Relaxed point defects in HfS2Se2Ga2 (R3m)

Each is one defect in a periodic cell, named by the atoms that it adds and removes. Nearby atoms may have rearranged, and its site needn't be the most stable one. Unless it was free, the lattice is the bulk crystal's, which may come from another functional.

Ga in place of one Se atom (Ga15Hf7S14Se13, charge +3), loosely relaxed in r2SCAN+rVV10:
49
Lattice="-9.2364 3.1996 0 -1.8473 9.5988 0 -1.8473 -1.0665 -13.9098" pbc="T T T"
Hf -7.395 2.069 -13.849
Hf -3.714 2.127 -13.81
Hf -9.291 5.217 -13.823
Hf -11.028 8.444 -13.813
S -3.702 -0.168 -12.402
S -9.258 3.109 -12.448
S -5.561 3.156 -12.449
S -11.087 6.326 -12.4
S -7.327 6.363 -12.426
S -3.792 6.374 -12.407
S -9.219 9.53 -12.448
Ga -5.6 7.335 -10.74
Se -5.54 1.04 -9.415
Se -1.929 1.065 -9.409
Se -7.363 4.262 -9.408
Se -3.725 4.353 -9.418
Se -9.201 7.49 -9.422
Se -11.158 10.674 -9.409
Ga -9.279 3.221 -8.213
Ga -5.526 3.208 -8.193
Ga -1.843 3.232 -8.223
Ga -7.385 6.386 -8.215
Ga -9.245 9.608 -8.197
Ga -3.548 6.322 -8.056
Ga -5.584 9.819 -8.042
Ga -9.239 3.233 -5.788
Ga -5.514 3.205 -5.764
Ga -1.849 3.236 -5.788
Ga -9.238 9.643 -5.771
Ga -7.309 6.461 -5.726
Ga -3.71 6.451 -5.609
Ga -5.541 9.594 -5.598
Se -1.816 1.124 -4.583
Se -7.371 4.306 -4.641
Se -3.676 4.279 -4.563
Se -9.211 7.493 -4.642
Se -11.05 10.725 -4.565
Se -7.407 10.699 -4.545
Se -5.54 7.49 -4.449
S -3.699 8.468 -1.405
S -3.661 2.098 -1.342
S -9.26 5.293 -1.326
S -5.587 5.278 -1.349
S -1.809 5.265 -1.329
S -7.411 8.442 -1.323
S -9.236 11.623 -1.343
Hf -3.712 6.313 -0.04
Hf -5.552 9.56 -0.026
Hf -11.071 12.729 -0.03

Ga in place of one Se atom (Ga15Hf7S14Se13, charge -1), loosely relaxed in r2SCAN+rVV10:
49
Lattice="-9.2364 3.1996 0 -1.8473 9.5988 0 -1.8473 -1.0665 -13.9098" pbc="T T T"
Hf -7.423 2.033 -13.894
Hf -9.274 5.241 -13.871
Hf -11.127 8.439 -13.893
Hf -3.746 2.015 -13.841
S -3.764 -0.195 -12.51
S -9.3 3.086 -12.503
S -5.593 3.099 -12.47
S -11.133 6.315 -12.474
S -7.399 6.33 -12.526
S -3.749 6.315 -12.502
S -9.266 9.489 -12.507
Ga -5.847 7.621 -10.22
Se -7.31 4.195 -9.368
Se -5.318 0.845 -9.254
Se -1.836 1.21 -9.304
Se -3.79 4.566 -9.265
Se -9.257 7.468 -9.306
Se -11.069 10.736 -9.312
Ga -7.16 6.467 -8.307
Ga -5.453 3.155 -8.182
Ga -9.188 3.292 -8.179
Ga -9.203 9.607 -8.177
Ga -1.925 3.356 -8.135
Ga -3.917 6.885 -8.1
Ga -5.175 9.28 -8.077
Ga -7.329 6.416 -5.824
Ga -9.215 9.629 -5.759
Ga -5.501 3.204 -5.749
Ga -1.846 3.249 -5.723
Ga -9.198 3.254 -5.747
Ga -3.697 6.475 -5.705
Ga -5.461 9.584 -5.674
Se -7.336 4.3 -4.569
Se -9.192 7.495 -4.596
Se -7.344 10.683 -4.567
Se -1.778 1.131 -4.51
Se -3.681 4.324 -4.547
Se -5.551 7.472 -4.458
Se -11.035 10.722 -4.548
S -3.747 2.08 -1.416
S -5.587 5.235 -1.382
S -1.884 5.207 -1.405
S -9.275 5.271 -1.376
S -7.474 8.433 -1.417
S -3.731 8.419 -1.449
S -9.263 11.628 -1.416
Hf -5.589 9.516 -0.084
Hf -1.886 9.503 -0.053
Hf -3.709 6.292 -0.031

Ga in place of one Se atom (Ga15Hf7S14Se13, charge +2, atomic moments summing to 0.6 μB), relaxed in r2SCAN+rVV10:
49
Lattice="-9.2364 3.1996 0 -1.8473 9.5988 0 -1.8473 -1.0665 -13.9098" pbc="T T T"
Hf -7.461 2.063 -13.884
Hf -3.775 2.114 -13.874
Hf -9.348 5.23 -13.879
Hf -11.108 8.454 -13.865
S -3.764 -0.137 -12.488
S -9.327 3.114 -12.495
S -5.618 3.153 -12.496
S -11.156 6.325 -12.455
S -7.415 6.351 -12.511
S -3.826 6.362 -12.485
S -9.282 9.521 -12.489
Ga -5.669 7.376 -10.782
Se -5.443 0.97 -9.325
Se -1.911 1.064 -9.323
Se -7.245 4.316 -9.337
Se -3.671 4.442 -9.33
Se -9.097 7.469 -9.341
Se -11.141 10.702 -9.342
Ga -5.418 3.165 -8.173
Ga -9.195 3.273 -8.202
Ga -11.039 6.462 -8.178
Ga -9.229 9.613 -8.173
Ga -7.196 6.458 -8.094
Ga -3.778 6.55 -8.051
Ga -5.477 9.445 -8.043
Ga -9.17 3.239 -5.774
Ga -1.789 3.239 -5.752
Ga -5.456 3.187 -5.746
Ga -9.199 9.636 -5.746
Ga -7.266 6.455 -5.621
Ga -3.68 6.455 -5.598
Ga -5.487 9.569 -5.588
Se -1.763 1.115 -4.568
Se -7.306 4.278 -4.583
Se -9.177 7.505 -4.569
Se -3.628 4.279 -4.543
Se -11.014 10.728 -4.549
Se -7.354 10.681 -4.529
Se -5.485 7.488 -4.363
S -3.74 2.098 -1.396
S -9.317 5.29 -1.391
S -5.64 5.262 -1.396
S -1.876 5.264 -1.389
S -7.482 8.449 -1.386
S -3.761 8.47 -1.448
S -9.29 11.632 -1.395
Hf -3.773 6.312 -0.083
Hf -1.898 9.53 -0.077
Hf -5.626 9.554 -0.079

Hf in place of one Ga atom (Ga13Hf8S14Se14, charge +1), relaxed in r2SCAN+rVV10:
49
Lattice="-9.2364 3.1996 0 -1.8473 9.5988 0 -1.8473 -1.0665 -13.9098" pbc="T T T"
S -3.683 0.009 -12.505
S -9.229 3.204 -12.504
S -5.527 3.205 -12.502
S -11.074 6.404 -12.503
S -7.379 6.405 -12.501
S -3.68 6.404 -12.505
S -9.225 9.612 -12.506
Se -7.414 4.101 -9.484
Se -9.411 7.626 -9.482
Se -5.422 7.607 -9.462
Se -3.724 4.3 -9.353
Se -5.535 1.11 -9.342
Se -1.849 1.128 -9.331
Se -11.1 10.684 -9.314
Hf -7.426 6.42 -8.559
Ga -9.302 3.206 -8.1
Ga -5.51 3.211 -8.109
Ga -1.901 3.235 -8.113
Ga -3.671 6.386 -8.1
Ga -9.23 9.694 -8.096
Ga -5.557 9.698 -8.101
Ga -7.392 6.438 -5.8
Ga -9.214 3.249 -5.669
Ga -5.572 3.244 -5.672
Ga -1.845 3.263 -5.676
Ga -3.719 6.453 -5.666
Ga -9.241 9.616 -5.664
Ga -5.55 9.623 -5.669
Se -1.846 1.116 -4.532
Se -7.388 4.336 -4.507
Se -3.707 4.314 -4.519
Se -9.22 7.493 -4.513
Se -5.565 7.504 -4.511
Se -11.084 10.713 -4.516
Se -7.392 10.711 -4.513
S -3.678 2.15 -1.407
S -9.224 5.344 -1.409
S -5.526 5.35 -1.404
S -1.826 5.344 -1.41
S -7.368 8.542 -1.404
S -3.681 8.541 -1.403
S -9.22 11.745 -1.407
Hf -9.223 3.21 -0.006
Hf -5.528 3.215 -0.004
Hf -1.832 3.211 -0.002
Hf -7.383 6.405 -0.004
Hf -3.673 6.404 -0.003
Hf -9.218 9.607 -0.006
Hf -5.528 9.618 -0.004

Hf in place of one Ga atom (Ga13Hf8S14Se14, charge +3), loosely relaxed in r2SCAN+rVV10:
49
Lattice="-9.2364 3.1996 0 -1.8473 9.5988 0 -1.8473 -1.0665 -13.9098" pbc="T T T"
Hf -9.228 5.319 -13.905
Hf -5.55 5.315 -13.894
Hf -11.083 8.514 -13.892
Hf -7.383 8.51 -13.899
S -3.687 -0.031 -12.498
S -9.243 3.164 -12.502
S -5.526 3.162 -12.503
S -11.078 6.371 -12.49
S -7.395 6.377 -12.477
S -3.703 6.376 -12.482
S -9.232 9.569 -12.491
Se -7.382 3.878 -9.701
Se -5.482 0.875 -9.462
Se -1.942 1.01 -9.378
Se -3.586 4.237 -9.434
Se -11.032 10.418 -9.398
Se -5.548 7.341 -8.968
Se -9.063 7.306 -8.726
Ga -9.309 3.012 -8.402
Ga -5.429 3.042 -8.399
Ga -7.242 5.75 -8.391
Ga -1.976 3.069 -8.026
Ga -3.564 6.238 -8.041
Ga -5.592 9.646 -8.011
Ga -9.134 9.721 -8.045
Hf -7.598 7.516 -6.119
Ga -9.453 3.283 -5.997
Ga -5.354 3.301 -5.948
Se -7.439 4.975 -5.929
Ga -1.993 3.329 -5.604
Ga -3.623 6.508 -5.625
Ga -9.26 9.914 -5.547
Ga -5.571 9.899 -5.541
Se -1.743 1.198 -4.463
Se -5.591 7.653 -4.533
Se -11.076 10.974 -4.456
Se -5.586 1.416 -4.391
Se -3.84 4.416 -4.399
Se -9.362 7.706 -4.363
S -3.678 2.109 -1.409
S -9.215 5.309 -1.422
S -5.543 5.314 -1.405
S -1.849 5.322 -1.399
S -7.385 8.521 -1.407
S -3.699 8.503 -1.409
S -9.232 11.713 -1.403
Hf -5.533 3.174 -0.003
Hf -1.824 3.172 -0.003
Hf -1.852 9.569 -0.004

Hf in place of one Se atom (Ga14Hf8S14Se13, charge +2), loosely relaxed in r2SCAN+rVV10:
49
Lattice="-9.2364 3.1996 0 -1.8473 9.5988 0 -1.8473 -1.0665 -13.9098" pbc="T T T"
Hf -10.939 8.421 -13.87
Hf -7.372 2.079 -13.819
Hf -3.741 2.134 -13.81
Hf -9.28 5.282 -13.798
Hf -7.354 8.526 -13.795
S -9.262 3.144 -12.434
S -5.559 3.183 -12.421
S -11.07 6.399 -12.393
S -9.242 9.553 -12.4
S -3.646 -0.017 -12.326
S -7.372 6.329 -12.337
S -3.856 6.461 -12.295
Hf -5.658 7.504 -11.072
Se -5.54 0.961 -9.415
Se -1.985 1.029 -9.356
Se -7.286 4.322 -9.387
Se -3.726 4.388 -9.424
Se -9.142 7.458 -9.403
Se -11.221 10.693 -9.396
Ga -9.238 3.267 -8.256
Ga -5.478 3.154 -8.228
Ga -1.845 3.255 -8.23
Ga -3.91 6.514 -8.188
Ga -7.065 6.565 -8.243
Ga -9.303 9.584 -8.226
Ga -5.608 9.421 -8.124
Ga -9.219 3.241 -5.835
Ga -5.5 3.174 -5.802
Ga -1.846 3.239 -5.802
Ga -7.293 6.459 -5.777
Ga -9.257 9.611 -5.801
Ga -3.774 6.462 -5.724
Ga -5.564 9.525 -5.667
Se -1.84 1.099 -4.66
Se -7.354 4.29 -4.675
Se -11.091 10.711 -4.651
Se -3.683 4.299 -4.619
Se -9.208 7.472 -4.649
Se -7.414 10.669 -4.593
Se -5.543 7.469 -4.414
S -7.39 8.515 -1.354
S -3.708 2.122 -1.337
S -9.279 5.347 -1.327
S -5.597 5.337 -1.329
S -1.838 5.326 -1.294
S -3.726 8.523 -1.322
S -9.248 11.669 -1.328
Hf -9.165 3.219 -0.048
Hf -3.729 6.319 -0.036

Hf in place of one Se atom (Ga14Hf8S14Se13, charge -2), loosely relaxed in r2SCAN+rVV10:
49
Lattice="-9.2364 3.1996 0 -1.8473 9.5988 0 -1.8473 -1.0665 -13.9098" pbc="T T T"
Hf -7.358 2.147 -13.779
Hf -11.035 2.188 -13.838
Hf -3.731 2.179 -13.746
Hf -9.149 5.373 -13.726
Hf -5.585 5.399 -13.654
Hf -11.126 8.476 -13.715
Hf -7.412 8.522 -13.706
S -9.239 3.181 -12.374
S -5.565 3.177 -12.305
S -11.109 6.403 -12.33
S -9.244 9.609 -12.339
S -3.656 -0.017 -12.248
S -7.468 6.386 -12.202
S -3.699 6.465 -12.204
Hf -5.651 7.443 -10.914
Se -5.437 0.882 -9.377
Se -1.852 1.143 -9.404
Se -7.357 4.148 -9.41
Se -3.792 4.41 -9.369
Se -9.303 7.458 -9.384
Se -11.033 10.703 -9.391
Ga -7.086 6.521 -8.603
Ga -3.964 6.781 -8.433
Ga -5.333 9.161 -8.412
Ga -5.507 3.104 -8.247
Ga -9.24 3.241 -8.238
Ga -1.926 3.264 -8.217
Ga -9.226 9.57 -8.227
Ga -7.314 6.398 -6.073
Ga -3.779 6.464 -5.959
Ga -5.516 9.475 -5.94
Ga -5.534 3.145 -5.831
Ga -9.239 3.211 -5.827
Ga -1.885 3.204 -5.816
Ga -9.249 9.58 -5.821
Se -1.881 1.051 -4.67
Se -7.37 4.298 -4.712
Se -3.717 4.335 -4.691
Se -9.185 7.41 -4.726
Se -7.338 10.608 -4.682
Se -11.12 10.655 -4.68
Se -5.576 7.436 -4.609
S -3.711 2.133 -1.259
S -5.541 5.345 -1.255
S -9.275 11.701 -1.251
S -1.896 5.342 -1.228
S -9.273 5.366 -1.234
S -3.734 8.527 -1.211
S -7.447 8.566 -1.244

Hf in place of one Se atom (Ga14Hf8S14Se13, charge +1, atomic moments summing to 0.6 μB), relaxed in r2SCAN+rVV10:
49
Lattice="-9.2364 3.1996 0 -1.8473 9.5988 0 -1.8473 -1.0665 -13.9098" pbc="T T T"
Hf -5.527 5.258 -13.863
Hf -7.337 2.091 -13.778
Hf -3.702 2.129 -13.762
Hf -10.927 8.431 -13.816
Hf -9.227 5.296 -13.725
Hf -7.331 8.523 -13.722
S -9.222 3.141 -12.391
S -5.526 3.172 -12.368
S -9.22 9.565 -12.354
S -3.607 -0.036 -12.268
S -7.315 6.343 -12.253
S -11.048 6.399 -12.346
S -3.782 6.457 -12.276
Hf -5.55 7.491 -10.916
Se -5.499 0.901 -9.407
Se -1.962 1.122 -9.39
Se -7.368 4.196 -9.433
Se -3.829 4.468 -9.414
Se -9.265 7.459 -9.425
Se -11.215 10.715 -9.402
Ga -7.137 6.495 -8.458
Ga -5.52 3.127 -8.252
Ga -9.286 3.274 -8.254
Ga -5.469 9.276 -8.255
Ga -1.936 3.302 -8.235
Ga -3.99 6.67 -8.23
Ga -9.299 9.584 -8.249
Ga -7.312 6.447 -5.952
Ga -9.266 3.238 -5.84
Ga -5.54 3.173 -5.831
Ga -1.903 3.242 -5.821
Ga -3.805 6.475 -5.778
Ga -5.566 9.514 -5.796
Ga -9.294 9.622 -5.832
Se -1.889 1.097 -4.673
Se -7.389 4.316 -4.73
Se -9.214 7.454 -4.736
Se -11.126 10.703 -4.653
Se -7.411 10.651 -4.658
Se -3.73 4.319 -4.64
Se -5.604 7.469 -4.5
S -3.669 2.112 -1.281
S -1.809 5.321 -1.251
S -9.237 5.357 -1.271
S -5.554 5.352 -1.271
S -7.352 8.515 -1.288
S -3.703 8.518 -1.26
S -9.211 11.676 -1.291
Hf -9.136 3.219 0

Hf in place of one Se atom (Ga14Hf8S14Se13, charge -1, atomic moments summing to 0.6 μB), relaxed in r2SCAN+rVV10:
49
Lattice="-9.2364 3.1996 0 -1.8473 9.5988 0 -1.8473 -1.0665 -13.9098" pbc="T T T"
Hf -11.021 2.18 -13.861
Hf -7.362 2.132 -13.757
Hf -3.72 2.157 -13.731
Hf -9.185 5.342 -13.699
Hf -5.581 5.351 -13.717
Hf -11.047 8.467 -13.734
Hf -7.387 8.533 -13.684
S -9.242 3.167 -12.36
S -5.558 3.18 -12.316
S -11.095 6.406 -12.316
S -9.241 9.597 -12.321
S -3.63 -0.033 -12.232
S -7.419 6.373 -12.203
S -3.735 6.477 -12.226
Hf -5.612 7.452 -10.894
Se -5.419 0.837 -9.392
Se -1.88 1.169 -9.419
Se -7.362 4.111 -9.439
Se -3.834 4.485 -9.392
Se -9.312 7.449 -9.409
Se -11.097 10.699 -9.397
Ga -7.086 6.492 -8.646
Ga -5.312 9.203 -8.354
Ga -5.498 3.095 -8.268
Ga -9.261 3.252 -8.254
Ga -3.983 6.791 -8.329
Ga -1.954 3.303 -8.232
Ga -9.242 9.565 -8.247
Ga -7.301 6.411 -6.107
Ga -3.784 6.469 -5.88
Ga -5.523 9.49 -5.895
Ga -5.53 3.142 -5.845
Ga -9.255 3.218 -5.842
Ga -1.899 3.215 -5.828
Ga -9.262 9.59 -5.835
Se -7.372 4.311 -4.76
Se -9.179 7.408 -4.771
Se -1.881 1.07 -4.669
Se -3.727 4.324 -4.675
Se -7.361 10.615 -4.68
Se -11.113 10.673 -4.669
Se -5.601 7.441 -4.59
S -9.253 11.695 -1.252
S -3.705 2.127 -1.245
S -5.553 5.349 -1.25
S -1.876 5.331 -1.206
S -9.262 5.374 -1.23
S -3.732 8.534 -1.218
S -7.416 8.552 -1.233

Hf in place of one S atom (Ga14Hf8S13Se14, charge +4), loosely relaxed in r2SCAN+rVV10:
49
Lattice="-9.2364 3.1996 0 -1.8473 9.5988 0 -1.8473 -1.0665 -13.9098" pbc="T T T"
Hf -10.986 2.183 -13.818
Hf -5.532 5.23 -13.81
Hf -7.451 8.576 -13.83
S -3.689 -0.022 -12.551
S -5.554 3.138 -12.55
S -9.166 3.211 -12.553
S -11.077 6.388 -12.576
S -9.251 9.631 -12.557
S -7.378 6.404 -12.546
S -3.711 6.408 -12.544
Se -5.555 1.093 -9.308
Se -1.851 1.075 -9.321
Se -7.388 4.275 -9.296
Se -3.712 4.262 -9.311
Se -9.242 7.471 -9.317
Se -5.557 7.477 -9.295
Se -11.093 10.673 -9.325
Ga -9.249 3.197 -8.186
Ga -1.86 3.196 -8.175
Ga -7.403 6.403 -8.153
Ga -3.703 6.398 -8.191
Ga -9.254 9.605 -8.18
Ga -5.552 9.615 -8.189
Ga -5.554 3.206 -8.107
Ga -9.149 3.215 -5.738
Ga -5.545 3.199 -5.68
Ga -1.859 3.406 -5.731
Ga -7.594 6.283 -5.717
Ga -3.702 6.307 -5.746
Ga -9.046 9.502 -5.738
Ga -5.603 9.669 -5.744
Se -1.832 1.057 -4.459
Se -5.542 7.475 -4.496
Se -11.092 10.658 -4.452
Se -7.383 4.258 -4.424
Se -3.71 4.266 -4.433
Se -9.254 7.483 -4.398
Se -7.385 10.68 -4.434
Hf -3.71 8.52 -3.049
S -3.661 2.056 -1.476
S -9.243 5.268 -1.454
S -5.469 5.389 -1.482
S -7.337 8.565 -1.458
S -9.309 11.747 -1.45
S -1.881 5.376 -1.446
Hf -5.532 3.204 -0.148
Hf -1.814 3.162 -0.065
Hf -7.358 6.447 -0.081
Hf -9.27 9.584 -0.041

Hf in place of one S atom (Ga14Hf8S13Se14, charge +6), loosely relaxed in r2SCAN+rVV10:
49
Lattice="-9.2364 3.1996 0 -1.8473 9.5988 0 -1.8473 -1.0665 -13.9098" pbc="T T T"
Hf -9.17 5.341 -13.898
Hf -11.201 8.426 -13.861
Hf -3.638 1.94 -13.846
Hf -10.841 2.19 -13.568
Hf -5.539 4.94 -13.618
Hf -7.639 8.577 -13.588
S -3.705 -0.17 -12.456
S -11.07 6.293 -12.495
S -7.324 6.327 -12.491
S -3.775 6.328 -12.485
S -5.564 2.922 -12.377
S -9.058 3.197 -12.366
S -9.388 9.61 -12.368
Se -3.718 4.316 -9.351
Se -9.227 7.511 -9.4
Se -1.837 1.136 -9.323
Se -5.543 1.154 -9.334
Se -7.358 4.318 -9.317
Se -5.557 7.509 -9.312
Se -11.088 10.701 -9.329
Ga -9.227 3.24 -8.25
Ga -3.706 6.434 -8.209
Ga -11.083 6.485 -8.242
Ga -7.42 6.451 -8.202
Ga -9.228 9.626 -8.243
Ga -5.549 9.654 -8.248
Ga -5.532 3.253 -8.122
Ga -9.077 3.263 -5.811
Ga -1.852 3.593 -5.816
Ga -7.639 6.336 -5.765
Ga -3.73 6.335 -5.762
Ga -8.988 9.522 -5.803
Ga -5.664 9.743 -5.81
Ga -5.539 3.261 -5.682
Se -1.831 1.188 -4.626
Se -5.537 7.56 -4.482
Se -11.094 10.721 -4.464
Se -7.385 4.332 -4.433
Se -3.702 4.315 -4.425
Se -9.25 7.552 -4.396
Se -7.4 10.736 -4.435
Hf -3.683 8.718 -3.304
S -3.667 1.891 -1.354
S -5.441 5.291 -1.371
S -9.223 5.128 -1.327
S -1.929 5.235 -1.323
S -7.341 8.529 -1.33
S -9.361 11.703 -1.33
Hf -5.554 3.104 -0.076

Hf in place of one S atom (Ga14Hf8S13Se14, charge +5, atomic moments summing to 0.5 μB), loosely relaxed in r2SCAN+rVV10:
49
Lattice="-9.2364 3.1996 0 -1.8473 9.5988 0 -1.8473 -1.0665 -13.9098" pbc="T T T"
Hf -3.641 1.955 -13.881
Hf -11.172 8.41 -13.877
Hf -10.899 2.14 -13.671
Hf -5.534 4.992 -13.693
Hf -7.566 8.532 -13.685
S -3.698 -0.16 -12.484
S -11.069 6.281 -12.505
S -7.34 6.312 -12.51
S -3.759 6.316 -12.502
S -5.562 2.968 -12.43
S -9.116 3.145 -12.431
S -9.321 9.565 -12.43
Se -9.234 7.521 -9.353
Se -1.845 1.133 -9.304
Se -5.543 1.151 -9.322
Se -7.379 4.324 -9.304
Se -3.715 4.326 -9.319
Se -5.557 7.519 -9.306
Se -11.093 10.711 -9.324
Ga -9.235 3.24 -8.205
Ga -1.853 3.274 -8.2
Ga -7.409 6.456 -8.177
Ga -3.707 6.454 -8.186
Ga -9.238 9.649 -8.211
Ga -5.555 9.655 -8.211
Ga -5.546 3.259 -8.112
Ga -9.096 3.27 -5.768
Ga -1.858 3.558 -5.773
Ga -9.008 9.553 -5.772
Ga -5.649 9.739 -5.777
Ga -5.538 3.272 -5.681
Ga -7.618 6.346 -5.736
Ga -3.716 6.375 -5.735
Se -1.832 1.182 -4.587
Se -5.537 7.567 -4.455
Se -7.376 4.337 -4.415
Se -3.707 4.335 -4.421
Se -9.251 7.563 -4.392
Se -11.1 10.736 -4.418
Se -7.398 10.753 -4.424
Hf -3.701 8.716 -3.179
S -3.664 1.92 -1.394
S -9.235 5.145 -1.371
S -1.9 5.233 -1.359
S -5.46 5.273 -1.398
S -7.353 8.491 -1.365
S -9.326 11.669 -1.362
Hf -5.545 3.094 -0.089
Hf -7.335 6.376 -0.011

Se in place of one Ga atom (Ga13Hf7S14Se15, charge +1), loosely relaxed in r2SCAN+rVV10:
49
Lattice="-9.2364 3.1996 0 -1.8473 9.5988 0 -1.8473 -1.0665 -13.9098" pbc="T T T"
Hf -3.692 2.119 -13.905
Hf -3.693 8.524 -13.906
S -3.696 -0.017 -12.506
S -9.228 3.186 -12.502
S -5.553 3.19 -12.506
S -11.08 6.389 -12.502
S -7.392 6.382 -12.506
S -3.701 6.383 -12.516
S -9.235 9.572 -12.507
Se -3.774 4.292 -9.487
Se -11.091 10.518 -9.475
Se -5.597 1.147 -9.415
Se -1.86 1.062 -9.417
Se -5.655 7.447 -9.31
Se -7.433 4.323 -9.192
Se -9.145 7.425 -9.179
Ga -9.362 3.002 -8.259
Ga -3.802 6.417 -8.262
Ga -5.591 9.556 -8.278
Ga -2.023 3.198 -8.247
Ga -5.457 3.193 -8.122
Ga -9.222 9.703 -8.125
Se -8.284 5.868 -7.584
Ga -9.308 3.14 -5.827
Ga -1.934 3.204 -5.81
Ga -3.603 6.359 -5.832
Ga -5.552 9.692 -5.848
Ga -5.459 3.188 -5.694
Ga -9.209 9.714 -5.711
Ga -7.315 6.45 -5.301
Se -1.831 1.1 -4.614
Se -7.405 4.19 -4.594
Se -9.303 7.528 -4.604
Se -5.4 7.557 -4.602
Se -3.675 4.312 -4.501
Se -11.084 10.685 -4.527
Se -7.342 10.674 -4.499
S -3.688 2.124 -1.408
S -9.233 5.327 -1.409
S -5.542 5.321 -1.42
S -1.843 5.319 -1.409
S -7.384 8.519 -1.419
S -3.687 8.526 -1.412
S -9.232 11.726 -1.41
Hf -5.539 3.185 -0.008
Hf -7.384 6.39 -0.004
Hf -3.697 6.392 -0.007
Hf -9.238 9.588 -0.011
Hf -5.535 9.584 -0.004

Se in place of one Ga atom (Ga13Hf7S14Se15, charge -1), loosely relaxed in r2SCAN+rVV10:
49
Lattice="-9.2364 3.1996 0 -1.8473 9.5988 0 -1.8473 -1.0665 -13.9098" pbc="T T T"
Hf -7.377 2.123 -13.889
S -3.677 -0.01 -12.513
S -9.227 3.194 -12.498
S -5.517 3.195 -12.503
S -11.069 6.384 -12.515
S -7.368 6.391 -12.522
S -3.675 6.379 -12.52
S -9.209 9.572 -12.518
Se -9.493 7.644 -9.641
Se -7.444 4.262 -9.378
Se -5.528 7.591 -9.436
Se -5.574 1.181 -9.297
Se -3.826 4.316 -9.308
Se -11.201 10.753 -9.3
Se -1.845 1.116 -9.228
Ga -7.58 6.607 -8.721
Ga -1.907 3.301 -8.172
Ga -9.307 9.657 -8.246
Ga -3.793 6.427 -8.088
Ga -5.593 9.653 -8.09
Ga -9.239 3.247 -7.986
Ga -5.636 3.288 -8.002
Se -7.972 5.944 -6.501
Ga -1.879 3.218 -5.751
Ga -9.205 9.561 -5.83
Ga -3.847 6.382 -5.652
Ga -5.531 9.453 -5.671
Ga -9.12 3.097 -5.539
Ga -5.674 3.201 -5.541
Se -8.996 7.312 -4.837
Se -1.831 1.069 -4.61
Se -7.379 10.573 -4.576
Se -3.708 4.23 -4.503
Se -11.076 10.438 -4.547
Se -5.553 7.454 -4.44
Se -7.414 3.972 -4.124
S -3.681 2.133 -1.412
S -9.222 5.331 -1.409
S -5.52 5.325 -1.398
S -1.819 5.312 -1.422
S -7.365 8.522 -1.423
S -3.663 8.522 -1.419
S -9.201 11.734 -1.385
Hf -1.836 3.189 -0.002
Hf -7.38 6.381 -0.011
Hf -3.675 6.39 -0.017
Hf -9.215 9.589 -0.034
Hf -5.517 9.596 -0.03
Hf -11.065 12.78 -0.006

Se in place of one Hf atom (Ga14Hf6S14Se15, charge -1, atomic moments summing to 0.6 μB), loosely relaxed in r2SCAN+rVV10:
49
Lattice="-9.2364 3.1996 0 -1.8473 9.5988 0 -1.8473 -1.0665 -13.9098" pbc="T T T"
Hf -3.717 1.999 -13.78
Hf -7.422 2.214 -13.782
Hf -9.126 5.279 -13.751
Hf -5.398 5.323 -13.76
Hf -7.388 8.588 -13.776
Hf -11.123 8.441 -13.734
S -3.719 -0.022 -12.488
S -9.176 3.211 -12.475
S -3.665 6.326 -12.453
S -5.52 3.162 -12.419
S -11.065 6.319 -12.409
S -7.336 6.41 -12.415
S -9.262 9.6 -12.428
Se -5.558 1.087 -9.366
Se -1.865 1.088 -9.36
Se -3.71 4.281 -9.363
Se -9.255 7.486 -9.364
Se -5.552 7.49 -9.368
Se -11.104 10.69 -9.358
Se -7.403 4.285 -9.349
Ga -9.259 3.216 -8.173
Ga -5.555 3.208 -8.173
Ga -1.866 3.215 -8.174
Ga -7.404 6.422 -8.184
Ga -3.717 6.408 -8.182
Ga -9.255 9.615 -8.182
Ga -5.563 9.613 -8.18
Ga -7.413 6.429 -5.759
Ga -3.729 6.402 -5.755
Ga -9.234 9.612 -5.754
Ga -9.249 3.214 -5.747
Ga -5.538 3.203 -5.745
Ga -1.862 3.237 -5.745
Ga -5.561 9.606 -5.75
Se -1.863 1.098 -4.576
Se -7.385 4.296 -4.584
Se -9.245 7.497 -4.552
Se -5.562 7.482 -4.56
Se -11.098 10.666 -4.591
Se -3.706 4.29 -4.542
Se -7.392 10.681 -4.549
Se -9.214 3.192 -1.773
S -9.166 5.538 -1.499
S -3.888 8.374 -1.483
S -9.071 11.614 -1.481
S -3.692 2.132 -1.345
S -5.496 5.334 -1.333
S -1.825 5.28 -1.316
S -7.397 8.529 -1.29

S in place of one Ga atom (Ga13Hf7S15Se14, charge +1), relaxed in r2SCAN+rVV10:
49
Lattice="-9.2364 3.1996 0 -1.8473 9.5988 0 -1.8473 -1.0665 -13.9098" pbc="T T T"
S -3.687 -0.017 -12.519
S -9.22 3.185 -12.517
S -5.544 3.191 -12.516
S -11.069 6.389 -12.515
S -7.384 6.381 -12.52
S -3.69 6.383 -12.528
S -9.226 9.571 -12.518
Se -3.72 4.298 -9.485
Se -11.036 10.533 -9.47
Se -1.822 1.072 -9.435
Se -5.575 1.176 -9.421
Se -5.621 7.466 -9.324
Se -7.405 4.408 -9.132
Se -9.06 7.397 -9.129
Ga -9.329 3.032 -8.252
Ga -3.762 6.435 -8.276
Ga -5.56 9.579 -8.291
Ga -1.967 3.193 -8.238
Ga -5.406 3.214 -8.109
Ga -9.176 9.72 -8.106
S -8.253 5.884 -7.663
Ga -5.544 9.697 -5.859
Ga -9.286 3.145 -5.819
Ga -1.908 3.205 -5.802
Ga -3.598 6.361 -5.847
Ga -5.44 3.195 -5.682
Ga -9.199 9.713 -5.692
Ga -7.343 6.418 -5.426
Se -5.435 7.534 -4.67
Se -1.823 1.092 -4.615
Se -7.394 4.2 -4.607
Se -9.273 7.515 -4.616
Se -3.651 4.32 -4.505
Se -11.087 10.684 -4.529
Se -7.327 10.679 -4.496
S -3.677 2.124 -1.42
S -9.227 5.325 -1.422
S -5.532 5.32 -1.432
S -1.833 5.319 -1.422
S -7.374 8.52 -1.432
S -3.681 8.524 -1.428
S -9.224 11.726 -1.424
Hf -5.529 3.184 -0.021
Hf -1.836 3.186 -0.007
Hf -7.376 6.389 -0.02
Hf -3.687 6.391 -0.021
Hf -9.228 9.588 -0.024
Hf -5.527 9.583 -0.018
Hf -11.076 12.788 -0.011
